Relaxed structures from a DFT study of one added water molecule (whole or as two hydroxyls) in amorphous In-Ga-Zn oxide (In:Ga:Zn = 3:1:1)

They can include metastable forms and reference structures, such as a clean host or a free molecule. Learned potentials proposed many of the starting structures, and made any amorphous part.

A periodic cell (Ga14H2In42O99Zn14), relaxed in r2SCAN:
171
Lattice="13.0419 0 0 0 13.0419 0 0 0 13.0419" pbc="T T T"
In 4.671 0.573 0.049
In 7.931 12.869 0.07
O 3.021 4.195 0.164
O 1.696 6.889 0.229
In 6.821 9.813 0.384
O 9.829 12.031 0.509
O 8.918 9.302 0.675
In 5.011 4.409 0.808
O 4.969 6.575 0.805
O 11.258 1.335 0.894
In 12.957 5.946 0.942
In 3.329 8.139 0.931
O 7.429 4.447 0.986
O 11.373 4.402 0.977
O 6.164 11.745 0.993
O 1.382 2.266 1.18
O 5.609 2.374 1.165
Ga 9.501 4.704 1.3
In 1.471 11.085 1.312
In 12.499 2.78 1.798
In 6.947 6.752 1.823
O 3.834 0.41 1.9
O 8.033 0.902 1.945
Ga 7.421 2.73 1.931
Zn 2.331 3.888 2.03
O 9.212 6.46 1.96
In 9.733 10.617 2.084
O 3.302 10.292 2.15
O 6.628 8.79 2.305
O 9.271 3.253 2.437
O 0.825 12.753 2.417
O 0.594 4.518 2.514
Zn 2.084 1.026 2.564
In 4.83 11.709 2.568
In 10.039 1.123 2.696
O 12.754 7.049 2.749
O 4.055 4.217 2.751
O 3.159 7.433 2.849
O 0.207 10.261 2.821
In 4.727 2.023 3.24
O 10.784 12.197 3.252
O 10.374 9.102 3.386
O 8.169 11.286 3.388
O 6.638 2.705 3.643
O 6.312 5.886 3.604
Zn 9.759 7.28 3.575
Zn 7.407 0.163 3.706
O 11.627 2.252 3.656
In 12.372 8.787 3.815
Ga 0.089 5.662 3.886
In 3.462 9.173 3.922
In 12.777 11.994 3.94
O 5.543 0.1 3.969
O 2.837 1.927 4.043
In 4.205 5.96 3.997
In 7.087 9.682 4.194
O 5.097 10.464 4.328
Zn 10.414 3.691 4.465
O 11.503 5.299 4.642
O 9.015 0.784 4.667
In 6.695 4.263 5
O 1.54 5.732 5.052
In 9.755 11.842 5.186
O 8.726 4.019 5.325
O 1.951 9.663 5.259
O 3.76 7.562 5.39
Zn 12.384 1.916 5.502
O 9.553 7.299 5.491
O 0.358 0.199 5.644
O 4.734 4.637 5.571
O 12.756 7.866 5.596
Zn 4.985 12.046 5.588
O 6.736 8.343 5.731
O 11.724 11.171 5.691
O 0.946 2.847 5.946
O 3.107 12.415 5.876
In 2.357 1.303 6.014
O 8.415 10.46 5.965
In 1.755 7.674 6.06
Zn 8.697 5.72 6.254
O 10.921 2.674 6.434
Ga 1.185 4.543 6.438
In 11.373 6.564 6.398
In 8.97 1.866 6.544
Zn 5.014 8.512 6.486
Zn 8.501 8.631 6.577
Ga 2.571 10.823 6.572
O 4.155 2.14 6.771
O 6.237 12.779 6.796
O 6.965 2.556 6.881
Ga 12.783 12.015 6.953
O 7.019 5.56 7.144
Ga 4.239 3.976 7.183
O 4.224 10.249 7.185
O 9.372 12.832 7.217
Zn 7.708 11.678 7.33
Ga 5.677 1.339 7.418
O 12.809 5.268 7.398
O 10.058 5.431 7.635
O 1.064 10.908 7.613
O 2.551 4.529 7.653
O 1.7 7.513 8.086
O 4.655 7.787 8.309
In 11.148 3.638 8.406
O 8.384 8.114 8.418
O 12.191 12.931 8.446
O 2.068 1.253 8.496
In 7.396 3.955 8.514
O 11.428 7.835 8.494
O 9.162 2.77 8.56
In 6.566 6.99 8.645
O 5.253 4.091 8.716
Zn 1.767 3.268 8.915
O 6.918 10.87 8.907
O 12.944 2.742 9.014
In 13.034 6.552 9.044
O 5.322 1.097 9.249
In 4.961 9.899 9.151
In 10.225 12.589 9.177
Ga 0.385 0.96 9.39
In 9.727 6.619 9.357
Ga 2.991 7.639 9.415
O 10.016 10.546 9.39
Zn 1.265 10.338 9.468
In 3.408 0.237 9.778
Ga 11.174 9.197 9.768
O 11.434 5.387 9.949
O 7.845 5.732 9.859
O 8.484 0.351 9.981
O 2.965 9.436 9.99
In 8.183 9.606 10.146
O 1.542 12.178 10.09
O 6.324 8.477 10.277
In 6.566 12.499 10.279
O 4.56 11.606 10.403
Ga 8.845 2.093 10.541
In 4.913 3.123 10.537
O 7.287 3.132 10.54
O 2.709 3.808 10.498
O 12.814 9.536 10.464
O 1.234 6.987 10.578
O 10.619 2.717 10.704
O 3.834 6.72 10.772
O 9.838 8.243 10.829
H 11.125 1.196 11.027
O 11.166 0.191 11.09
O 0.682 1.241 11.292
O 3.69 1.574 11.504
In 11.421 4.294 11.745
In 2.35 5.557 11.708
O 7.519 10.946 11.697
O 5.512 4.74 11.8
In 7.609 4.846 11.829
In 5.514 7.249 11.847
Zn 3.495 10.434 11.821
Ga 1.174 12.576 11.85
O 6.368 0.598 11.98
In 0.476 8.337 12.058
In 1.852 2.712 12.178
O 0.406 4.46 12.284
O 9.582 5.283 12.439
O 8.796 1.789 12.49
O 7.461 7.056 12.721
O 4.815 9.152 12.726
O 2.755 12.136 12.736
H 9.696 1.851 12.855
O 11.822 7.375 12.872
In 9.667 7.541 12.899
O 1.926 9.541 12.924
O 12.922 11.813 12.902
Ga 11.373 12.82 12.923

A periodic cell (Ga14H2In42O99Zn14), relaxed in HSE06:
171
Lattice="13.0419 0 0 0 13.0419 0 0 0 13.0419" pbc="T T T"
In 4.647 0.662 0.029
O 3.011 4.192 0.14
In 7.917 12.832 0.112
O 1.691 6.886 0.227
In 6.857 9.772 0.389
O 9.822 12.016 0.53
O 8.951 9.295 0.681
In 4.995 4.424 0.794
O 4.967 6.573 0.786
O 11.248 1.321 0.928
In 12.948 5.947 0.932
In 3.322 8.138 0.923
O 11.366 4.409 0.962
O 7.407 4.458 0.964
O 5.595 2.397 1.147
O 6.268 11.669 1.065
O 1.349 2.276 1.162
Ga 9.492 4.712 1.291
In 1.463 11.08 1.32
In 12.471 2.791 1.794
In 6.944 6.741 1.805
O 3.858 0.412 1.867
Ga 7.42 2.733 1.91
O 8.032 0.903 1.959
Zn 2.318 3.898 2.005
O 9.195 6.455 1.962
In 9.732 10.615 2.1
O 3.297 10.309 2.156
O 6.682 8.764 2.312
O 9.251 3.247 2.391
Zn 2.094 1.028 2.509
O 0.579 4.518 2.499
In 4.837 11.704 2.529
O 0.862 12.725 2.457
In 10.028 1.133 2.719
O 4.04 4.237 2.733
O 12.779 7.04 2.739
O 3.203 7.457 2.838
O 0.215 10.261 2.844
In 4.732 2.02 3.219
O 10.782 12.207 3.268
O 10.401 9.094 3.365
O 8.196 11.265 3.425
O 6.62 2.724 3.613
O 6.307 5.89 3.584
Zn 9.73 7.299 3.572
Zn 7.417 0.138 3.701
O 11.613 2.272 3.653
In 12.383 8.767 3.788
O 5.542 0.097 3.927
Ga 0.097 5.656 3.877
In 3.461 9.186 3.918
In 12.768 11.991 3.946
O 2.853 1.91 4.01
In 4.218 5.966 3.984
In 7.074 9.684 4.19
O 5.096 10.47 4.301
Zn 10.434 3.696 4.536
O 9.014 0.778 4.689
O 11.526 5.303 4.655
In 6.707 4.278 4.951
O 1.532 5.736 5.052
In 9.757 11.845 5.203
O 8.71 4.045 5.313
O 1.978 9.654 5.275
O 3.753 7.554 5.373
Zn 12.395 1.922 5.495
O 9.558 7.298 5.494
Zn 4.979 12.072 5.548
O 0.36 0.202 5.645
O 4.768 4.641 5.558
O 12.766 7.876 5.581
O 6.736 8.366 5.727
O 11.721 11.204 5.704
O 0.963 2.847 5.933
O 3.11 12.42 5.897
In 2.369 1.305 5.972
O 8.428 10.471 5.982
In 1.759 7.674 6.061
Zn 8.698 5.723 6.277
O 10.911 2.677 6.421
Ga 1.189 4.545 6.432
In 11.387 6.578 6.383
Zn 5.005 8.495 6.483
In 8.975 1.841 6.579
Zn 8.503 8.639 6.574
Ga 2.581 10.825 6.582
O 4.164 2.122 6.753
O 6.231 12.776 6.773
O 6.99 2.524 6.923
Ga 12.79 12.028 6.963
Ga 4.254 3.956 7.153
O 7.031 5.56 7.183
O 4.217 10.229 7.199
O 9.377 12.835 7.241
Zn 7.696 11.681 7.333
Ga 5.679 1.323 7.432
O 12.824 5.284 7.394
O 2.567 4.499 7.625
O 10.09 5.455 7.626
O 1.069 10.918 7.613
O 1.719 7.479 8.081
O 4.679 7.779 8.315
In 11.148 3.655 8.39
O 8.391 8.117 8.423
O 2.067 1.253 8.525
In 7.398 3.943 8.525
O 11.439 7.839 8.513
O 12.19 12.927 8.465
O 9.188 2.796 8.568
O 5.252 4.052 8.698
In 6.587 6.996 8.658
Zn 1.768 3.258 8.896
O 6.914 10.872 8.921
O 12.926 2.746 8.994
In 13.032 6.554 9.041
In 4.962 9.902 9.15
In 10.22 12.581 9.199
O 5.314 1.066 9.252
In 9.733 6.623 9.349
Ga 0.379 0.974 9.389
Ga 3.011 7.638 9.4
O 10.017 10.546 9.418
Zn 1.266 10.342 9.474
In 3.406 0.233 9.787
Ga 11.173 9.195 9.787
O 11.427 5.381 9.941
O 7.859 5.736 9.863
O 8.473 0.358 9.971
O 2.973 9.427 9.982
In 8.181 9.603 10.146
O 1.556 12.172 10.107
O 6.322 8.476 10.275
In 6.567 12.485 10.297
O 4.556 11.601 10.396
O 7.299 3.143 10.547
In 4.865 3.167 10.523
O 2.678 3.83 10.493
O 12.812 9.537 10.479
Ga 8.839 2.086 10.566
O 1.212 6.987 10.579
O 10.603 2.706 10.762
O 3.822 6.725 10.779
O 9.834 8.234 10.827
O 11.147 0.191 11.111
H 11.102 1.191 11.054
O 0.686 1.242 11.283
O 3.678 1.61 11.482
In 11.401 4.306 11.738
In 2.333 5.571 11.703
O 7.522 10.912 11.7
O 5.506 4.735 11.79
In 7.598 4.861 11.82
In 5.501 7.27 11.844
Zn 3.498 10.445 11.83
Ga 1.164 12.577 11.854
O 6.349 0.523 12.02
In 0.475 8.334 12.057
In 1.812 2.737 12.162
O 0.384 4.471 12.275
O 9.568 5.299 12.441
O 8.766 1.737 12.502
O 7.446 7.083 12.717
O 4.814 9.149 12.743
O 2.741 12.141 12.738
H 9.655 1.824 12.875
O 11.826 7.384 12.878
In 9.671 7.544 12.895
O 1.913 9.534 12.94
O 12.919 11.836 12.922
Ga 11.356 12.817 12.942

A periodic cell (Ga14H2In42O99Zn14), relaxed in r2SCAN:
171
Lattice="13.0419 0 0 0 13.0419 0 0 0 13.0419" pbc="T T T"
In 4.77 0.67 0.047
O 3.054 4.282 0.129
In 7.917 12.585 0.083
O 1.577 6.936 0.334
In 6.794 9.644 0.349
H 12.214 10.789 0.298
O 9.932 12.264 0.317
O 11.351 1.536 0.745
O 8.933 9.452 0.711
In 5.052 4.438 0.805
O 11.879 9.955 0.801
O 7.502 4.411 0.944
O 4.981 6.554 0.857
In 3.312 8.111 0.931
O 6.202 11.637 0.964
O 11.288 4.568 1.061
In 12.793 6.143 1.089
O 5.631 2.424 1.177
O 1.454 2.402 1.264
Ga 9.426 4.841 1.359
In 1.708 11.129 1.351
H 12.465 9.939 1.622
In 12.537 2.959 1.708
O 8.108 0.98 1.771
O 3.895 0.418 1.884
In 6.933 6.855 1.919
In 9.995 10.708 1.919
Ga 7.451 2.769 1.972
Zn 2.311 4.097 1.978
O 9.145 6.567 2.067
O 3.433 10.243 2.161
O 0.968 12.787 2.309
O 6.538 8.856 2.383
In 10.13 1.186 2.499
O 9.293 3.334 2.506
O 0.585 4.744 2.519
Zn 2.151 1.129 2.576
In 4.913 11.707 2.554
O 4.036 4.196 2.749
O 3.139 7.418 2.869
O 0.354 10.26 2.879
O 12.328 7.181 2.985
O 10.903 12.3 3.122
In 4.742 2.039 3.271
O 8.308 11.349 3.309
O 11.693 2.292 3.543
Zn 10.109 7.442 3.473
O 10.448 9.357 3.516
Zn 7.511 0.186 3.597
O 6.283 5.846 3.603
O 6.66 2.716 3.665
In 12.867 12.123 3.817
O 5.647 0.118 3.911
In 3.578 9.137 3.943
Ga 0.027 5.779 3.971
In 4.186 5.923 4.001
O 2.901 1.832 4.153
In 12.392 9.099 4.216
In 7.185 9.76 4.172
Zn 10.372 3.701 4.361
O 5.155 10.505 4.352
O 9.113 0.788 4.557
O 11.592 5.164 4.834
In 6.7 4.287 5.027
In 9.807 11.793 5.016
O 1.534 5.754 5.089
O 2.025 9.613 5.262
Zn 12.397 1.934 5.369
O 8.729 3.999 5.352
O 9.659 7.334 5.437
O 3.836 7.525 5.406
O 11.84 11.073 5.53
Zn 5.008 12.112 5.534
O 0.374 0.188 5.568
O 4.712 4.58 5.571
O 6.799 8.356 5.675
O 12.842 7.866 5.756
O 8.485 10.455 5.92
O 0.916 2.825 5.986
O 3.149 12.409 5.974
In 2.338 1.283 6.136
In 1.861 7.651 6.144
Zn 8.738 5.773 6.154
O 10.921 2.616 6.357
Ga 1.166 4.53 6.441
In 8.994 1.807 6.455
In 11.386 6.594 6.46
Zn 5.112 8.483 6.492
Zn 8.544 8.608 6.544
Ga 2.633 10.78 6.589
O 6.299 12.777 6.731
O 4.167 2.11 6.848
Ga 12.85 11.963 6.867
O 7.031 2.483 6.951
O 7.063 5.545 7.08
Ga 4.198 3.955 7.196
O 4.258 10.166 7.2
O 9.381 12.823 7.165
Zn 7.744 11.649 7.29
Ga 5.695 1.281 7.443
O 12.796 5.22 7.467
O 10.025 5.446 7.618
O 1.084 10.829 7.578
O 2.497 4.431 7.685
In 11.218 3.71 8.175
O 1.724 7.374 8.158
O 4.663 7.699 8.292
O 12.198 12.878 8.295
O 8.377 8.06 8.388
O 1.897 1.224 8.542
In 7.412 3.947 8.457
O 11.431 7.778 8.54
O 9.309 2.765 8.631
In 6.57 6.92 8.644
O 5.247 4.185 8.689
O 6.914 10.873 8.881
Zn 1.652 3.166 8.963
In 13.014 6.491 9.134
In 10.268 12.567 9.115
O 5.286 0.989 9.234
O 12.762 2.755 9.196
In 4.969 9.877 9.168
O 9.989 10.521 9.304
In 9.708 6.584 9.393
Ga 3.055 7.582 9.425
Zn 1.265 10.281 9.46
Ga 0.012 0.949 9.598
In 3.329 0.251 9.765
Ga 11.152 9.198 9.755
O 7.855 5.633 9.864
O 11.352 5.278 9.974
O 2.984 9.38 9.967
O 8.532 0.262 10.081
In 8.158 9.585 10.092
O 1.604 12.057 10.141
Ga 8.788 2.048 10.307
O 6.312 8.412 10.254
In 6.532 12.493 10.293
O 7.122 2.948 10.366
O 4.55 11.596 10.415
In 4.842 3.259 10.511
O 2.628 3.846 10.505
O 12.769 9.583 10.472
O 11.38 0.443 10.711
O 1.099 7.038 10.695
O 3.764 6.652 10.839
O 9.802 8.268 10.806
O 0.831 1.214 11.338
O 3.766 1.638 11.506
O 9.562 3.078 11.608
O 7.475 10.882 11.669
In 7.809 4.493 11.758
O 5.69 4.781 11.805
In 2.166 5.593 11.765
In 5.528 7.132 11.846
Zn 3.512 10.408 11.795
In 11.258 4.357 11.855
Ga 1.246 12.529 11.864
O 6.535 0.614 12.039
In 0.347 8.444 12.147
In 1.877 2.735 12.218
O 0.289 4.359 12.372
O 9.491 5.568 12.513
Ga 11.383 0.142 12.559
O 4.741 9.072 12.684
O 11.739 7.32 12.791
O 12.837 12.01 12.821
O 2.828 12.131 12.759
O 7.353 7.5 12.884
In 9.61 7.684 12.912
O 1.891 9.585 12.947

A periodic cell (Ga14H2In42O99Zn14), relaxed in HSE06:
171
Lattice="13.0419 0 0 0 13.0419 0 0 0 13.0419" pbc="T T T"
In 4.741 0.782 0.029
O 3.055 4.23 0.094
In 7.887 12.568 0.124
O 1.644 6.901 0.281
H 12.179 10.813 0.287
In 6.833 9.615 0.369
O 9.885 12.239 0.352
O 8.969 9.422 0.735
O 11.31 1.509 0.808
In 5.034 4.447 0.8
O 4.985 6.546 0.837
O 11.851 10.013 0.825
O 7.524 4.392 0.927
In 3.306 8.12 0.924
In 12.879 6.072 1.031
O 6.293 11.552 1.05
O 11.297 4.558 1.054
O 1.412 2.342 1.198
O 5.623 2.452 1.173
Ga 9.435 4.837 1.37
In 1.686 11.131 1.365
H 12.453 10.002 1.621
In 12.514 2.925 1.721
O 3.905 0.427 1.841
O 8.112 0.987 1.792
In 6.919 6.844 1.887
Ga 7.459 2.772 1.974
Zn 2.327 3.996 1.956
In 9.982 10.699 1.961
O 9.108 6.545 2.093
O 3.411 10.272 2.17
O 6.614 8.827 2.403
O 0.934 12.741 2.382
Zn 2.135 1.083 2.535
O 9.29 3.343 2.523
O 0.601 4.635 2.497
In 4.897 11.714 2.514
In 10.12 1.173 2.568
O 4.034 4.22 2.738
O 12.666 7.132 2.878
O 3.199 7.452 2.853
O 0.349 10.26 2.895
O 10.9 12.28 3.156
In 4.739 2.038 3.271
O 8.335 11.327 3.357
O 10.488 9.267 3.479
Zn 7.515 0.159 3.599
O 11.674 2.307 3.562
O 6.64 2.735 3.649
O 6.284 5.857 3.579
Zn 9.79 7.494 3.57
O 5.643 0.12 3.851
Ga 0.088 5.701 3.931
In 3.562 9.164 3.944
In 12.85 12.064 3.91
In 4.201 5.947 3.988
In 12.443 8.894 4.013
O 2.888 1.839 4.093
In 7.155 9.778 4.191
O 5.148 10.512 4.315
Zn 10.362 3.734 4.359
O 9.105 0.788 4.587
O 11.573 5.241 4.753
In 6.708 4.311 4.979
O 1.538 5.751 5.101
In 9.806 11.818 5.074
O 8.71 4.036 5.348
O 2.031 9.612 5.273
Zn 12.42 1.962 5.377
O 3.812 7.538 5.389
O 9.603 7.338 5.499
Zn 4.989 12.14 5.48
O 0.378 0.221 5.613
O 4.761 4.653 5.575
O 11.779 11.207 5.636
O 12.823 7.9 5.731
O 6.778 8.396 5.698
O 8.482 10.468 5.934
O 3.129 12.394 5.864
O 0.954 2.846 5.951
In 2.389 1.294 6.114
In 1.839 7.662 6.123
Zn 8.716 5.761 6.228
O 10.921 2.65 6.361
In 11.396 6.606 6.412
In 9.018 1.814 6.479
Ga 1.198 4.533 6.457
Zn 5.073 8.49 6.495
Zn 8.51 8.643 6.588
Ga 2.615 10.811 6.577
O 4.298 2.119 6.658
O 6.307 12.776 6.655
Ga 12.833 12.056 6.944
O 7.097 2.461 7.005
Ga 4.232 3.922 7.149
O 7.057 5.541 7.156
O 4.219 10.176 7.229
O 9.351 12.842 7.198
Zn 7.7 11.646 7.287
Ga 5.734 1.267 7.418
O 12.804 5.232 7.446
O 10.07 5.486 7.614
O 1.082 10.898 7.584
O 2.539 4.387 7.669
O 1.743 7.354 8.131
In 11.215 3.751 8.166
O 4.696 7.706 8.296
O 2.165 1.236 8.352
O 8.382 8.068 8.425
O 12.152 12.891 8.432
In 7.397 3.928 8.496
O 11.438 7.791 8.552
O 9.342 2.793 8.669
O 5.238 4.097 8.68
In 6.59 6.932 8.676
Zn 1.71 3.049 8.91
O 6.918 10.865 8.9
In 13.017 6.505 9.105
In 10.176 12.544 9.13
O 5.327 0.909 9.186
O 12.769 2.766 9.151
In 4.965 9.879 9.174
In 9.72 6.596 9.393
Ga 3.078 7.571 9.394
Zn 1.286 10.283 9.444
O 9.987 10.518 9.365
In 3.367 0.224 9.705
Ga 12.719 1.053 9.773
Ga 11.163 9.195 9.776
O 7.879 5.636 9.881
O 11.358 5.292 9.971
O 2.994 9.349 9.968
O 8.493 0.29 10.092
In 8.154 9.579 10.123
O 1.72 12.016 10.161
Ga 8.806 2.068 10.333
O 6.311 8.414 10.266
In 6.528 12.478 10.313
O 7.13 2.955 10.401
O 4.569 11.573 10.431
In 4.801 3.309 10.526
O 2.592 3.83 10.486
O 12.791 9.566 10.471
O 1.107 7.003 10.668
O 11.186 0.544 10.791
O 3.792 6.622 10.798
O 9.815 8.261 10.819
O 0.795 1.203 11.278
O 3.75 1.647 11.457
O 9.57 3.122 11.621
In 2.204 5.577 11.726
O 7.488 10.865 11.69
In 7.811 4.508 11.767
O 5.688 4.781 11.809
Zn 3.498 10.427 11.802
Ga 1.231 12.516 11.826
In 11.239 4.418 11.863
In 5.515 7.159 11.851
O 6.498 0.559 12.078
In 0.387 8.406 12.116
In 1.827 2.736 12.179
O 0.278 4.377 12.353
O 9.493 5.6 12.539
Ga 11.316 0.131 12.628
O 4.732 9.072 12.703
O 12.787 12.033 12.748
O 11.787 7.318 12.813
O 2.763 12.13 12.787
O 7.348 7.508 12.878
In 9.654 7.692 12.917
O 1.865 9.57 12.979
